Relaxed structures: Fm-3m Ir(100) on Pnma SrHfO3(101)

9 cells of Ir(100) on 1 of SrHfO3(101), with [01-1] along [010]; the film is strained by +0.4% and +0.2% in the plane and −0.1% along its normal. The learned potential PET-MAD placed the film on the substrate, for up to three pairs of terminations. DFT then relaxed up to 6 Å on each side of the interface, with the rest of the substrate held and the rest of the film rigid, and the same atoms of each slab alone.

The strained slab of Fm-3m Ir(100) alone (Ir63), relaxed in r2SCAN+rVV10:
63
Lattice="8.1463 0 0 0 8.1603 0 0 0 25.6" pbc="T T F"
Ir 0.676 0.649 7.108
Ir 3.392 0.649 7.108
Ir 6.108 0.648 7.108
Ir 0.676 3.369 7.108
Ir 3.392 3.369 7.108
Ir 6.108 3.369 7.108
Ir 0.676 6.089 7.108
Ir 3.392 6.089 7.108
Ir 6.108 6.089 7.108
Ir 2.034 2.009 8.944
Ir 4.75 2.009 8.944
Ir 7.465 2.009 8.944
Ir 2.034 4.729 8.944
Ir 4.749 4.729 8.944
Ir 7.465 4.729 8.944
Ir 2.034 7.449 8.944
Ir 4.75 7.449 8.943
Ir 7.465 7.449 8.944
Ir 0.676 0.649 10.866
Ir 3.392 0.649 10.866
Ir 6.107 0.649 10.866
Ir 0.676 3.369 10.866
Ir 3.392 3.369 10.866
Ir 6.107 3.369 10.866
Ir 0.676 6.089 10.866
Ir 3.392 6.089 10.866
Ir 6.107 6.089 10.866
Ir 2.033 2.01 12.8
Ir 4.749 2.01 12.8
Ir 7.464 2.01 12.8
Ir 2.033 4.73 12.8
Ir 4.749 4.73 12.8
Ir 7.464 4.73 12.8
Ir 2.033 7.45 12.8
Ir 4.749 7.45 12.8
Ir 7.464 7.45 12.8
Ir 0.677 0.648 14.727
Ir 3.392 0.648 14.727
Ir 6.107 0.648 14.727
Ir 0.677 3.369 14.727
Ir 3.392 3.369 14.727
Ir 6.107 3.369 14.727
Ir 0.677 6.089 14.727
Ir 3.392 6.089 14.727
Ir 6.107 6.089 14.727
Ir 2.036 2.006 16.652
Ir 4.752 2.006 16.652
Ir 7.467 2.006 16.652
Ir 2.036 4.726 16.652
Ir 4.752 4.726 16.652
Ir 7.467 4.726 16.652
Ir 2.036 7.447 16.652
Ir 4.752 7.447 16.652
Ir 7.467 7.447 16.652
Ir 0.681 0.644 18.47
Ir 3.396 0.644 18.47
Ir 6.112 0.644 18.47
Ir 0.681 3.364 18.47
Ir 3.396 3.364 18.47
Ir 6.112 3.364 18.47
Ir 0.681 6.084 18.47
Ir 3.396 6.084 18.47
Ir 6.112 6.084 18.47

The interface (Hf20Ir63O60Sr20), relaxed in r2SCAN+rVV10:
163
Lattice="8.1463 0 0 0 8.1603 0 0 0 46.08" pbc="T T F"
O 6.111 3.982 6.902
O 2.037 0.073 7.025
O 0.072 6.059 7.046
O 4.006 6.058 7.046
Hf 4.13 4.045 7.251
Hf 8.091 4.046 7.251
Hf 0.029 8.074 7.274
Hf 4.044 8.074 7.273
O 2.039 3.952 7.416
O 4.126 1.976 7.463
O 8.099 1.977 7.466
O 6.112 8.07 7.455
Sr 2.036 1.947 9.012
Sr 2.036 5.99 8.986
Sr 6.109 2.038 9.099
O 4.376 4.257 9.191
O 7.848 4.259 9.192
Sr 6.109 6.175 9.193
O 0.27 7.828 9.208
O 3.805 7.829 9.207
O 6.11 0.182 10.878
O 0.314 1.991 10.985
O 3.76 1.991 10.984
O 2.037 4.387 10.992
Hf 4.076 4.023 11.243
Hf 8.142 4.024 11.244
Hf 4.075 8.119 11.248
Hf 8.142 8.12 11.248
O 6.11 3.697 11.456
O 4.364 6.071 11.491
O 7.855 6.071 11.491
O 2.037 7.889 11.568
Sr 2.037 1.918 13.153
Sr 2.037 5.955 13.195
O 4.364 0.214 13.274
O 7.855 0.214 13.274
O 0.291 3.779 13.274
O 3.782 3.779 13.274
Sr 6.11 2.075 13.395
Sr 6.11 6.198 13.353
O 6.11 4.264 14.98
O 2.037 0.296 15.092
O 0.291 6.082 15.057
O 3.782 6.082 15.057
Hf 0 4.043 15.314
Hf 4.073 4.043 15.314
Hf 0 8.123 15.314
Hf 4.073 8.123 15.314
O 6.11 7.789 15.536
O 4.364 2.003 15.571
O 7.855 2.003 15.571
O 2.037 3.822 15.648
Sr 2.037 6.01 17.233
Sr 2.037 1.888 17.276
Sr 6.11 2.13 17.433
O 4.364 4.306 17.354
O 7.855 4.306 17.354
O 0.291 7.872 17.354
O 3.782 7.872 17.354
Sr 6.11 6.168 17.475
O 6.11 0.196 19.06
O 0.291 2.014 19.137
O 3.782 2.014 19.137
O 2.037 4.389 19.172
Hf 0 4.055 19.394
Hf 4.073 4.055 19.394
Hf 0 8.135 19.394
Hf 4.073 8.135 19.394
O 6.11 3.722 19.616
O 4.364 6.096 19.652
O 7.855 6.096 19.652
O 2.037 7.914 19.728
Sr 2.037 1.904 21.321
Sr 2.037 5.973 21.346
O 4.274 0.291 21.427
O 7.946 0.291 21.427
O 0.308 3.808 21.436
O 3.765 3.808 21.436
Sr 6.11 2.058 21.512
Sr 6.11 6.196 21.483
O 6.11 4.166 23.12
O 0.15 6.119 23.135
O 3.923 6.119 23.134
O 2.037 0.148 23.4
O 6.11 8.022 23.449
Hf 0.009 4.096 23.478
Hf 4.065 4.096 23.478
Hf 4.089 8.151 23.492
Hf 8.131 8.15 23.492
O 4.172 2.044 23.728
O 8.048 2.044 23.728
O 2.037 4.019 23.799
Sr 2.037 1.974 25.236
Sr 6.11 6.174 25.213
Sr 6.11 2.243 25.317
Sr 2.038 6.138 25.261
O 4.436 4.376 25.505
O 7.784 4.375 25.505
O 4.142 7.77 25.521
O 8.079 7.77 25.521
Ir 4.652 4.632 27.625
Ir 7.567 4.631 27.625
Ir 4.654 7.559 27.627
Ir 7.567 7.559 27.627
Ir 2.037 4.697 27.94
Ir 2.037 2.009 28.037
Ir 4.712 2.003 27.954
Ir 7.509 2.003 27.954
Ir 2.037 7.483 27.967
Ir 6.111 6.085 29.459
Ir 6.11 0.569 29.62
Ir 6.11 3.433 29.628
Ir 0.62 6.085 29.636
Ir 3.455 6.084 29.636
Ir 0.646 3.405 29.742
Ir 3.428 3.405 29.742
Ir 0.655 0.621 29.757
Ir 3.42 0.62 29.757
Ir 2.037 2.012 31.625
Ir 4.785 2.01 31.599
Ir 7.435 2.01 31.599
Ir 2.037 4.763 31.601
Ir 4.777 4.752 31.599
Ir 7.444 4.752 31.599
Ir 2.037 7.419 31.607
Ir 4.777 7.425 31.598
Ir 7.444 7.425 31.599
Ir 0.679 0.65 33.53
Ir 3.395 0.65 33.53
Ir 6.11 0.65 33.53
Ir 0.679 3.37 33.53
Ir 3.395 3.37 33.53
Ir 6.11 3.37 33.53
Ir 0.679 6.091 33.53
Ir 3.395 6.091 33.53
Ir 6.11 6.091 33.53
Ir 2.038 2.009 35.457
Ir 4.753 2.009 35.457
Ir 7.469 2.009 35.457
Ir 2.038 4.729 35.457
Ir 4.753 4.729 35.457
Ir 7.469 4.729 35.457
Ir 2.038 7.449 35.457
Ir 4.753 7.449 35.457
Ir 7.469 7.449 35.457
Ir 0.682 0.647 37.382
Ir 3.397 0.647 37.382
Ir 6.113 0.647 37.382
Ir 0.682 3.367 37.382
Ir 3.397 3.367 37.382
Ir 6.113 3.367 37.382
Ir 0.682 6.087 37.382
Ir 3.397 6.087 37.382
Ir 6.113 6.087 37.382
Ir 2.042 2.005 39.2
Ir 4.758 2.005 39.2
Ir 7.473 2.005 39.2
Ir 2.042 4.725 39.2
Ir 4.758 4.725 39.2
Ir 7.473 4.725 39.2
Ir 2.042 7.445 39.2
Ir 4.758 7.445 39.2
Ir 7.473 7.445 39.2
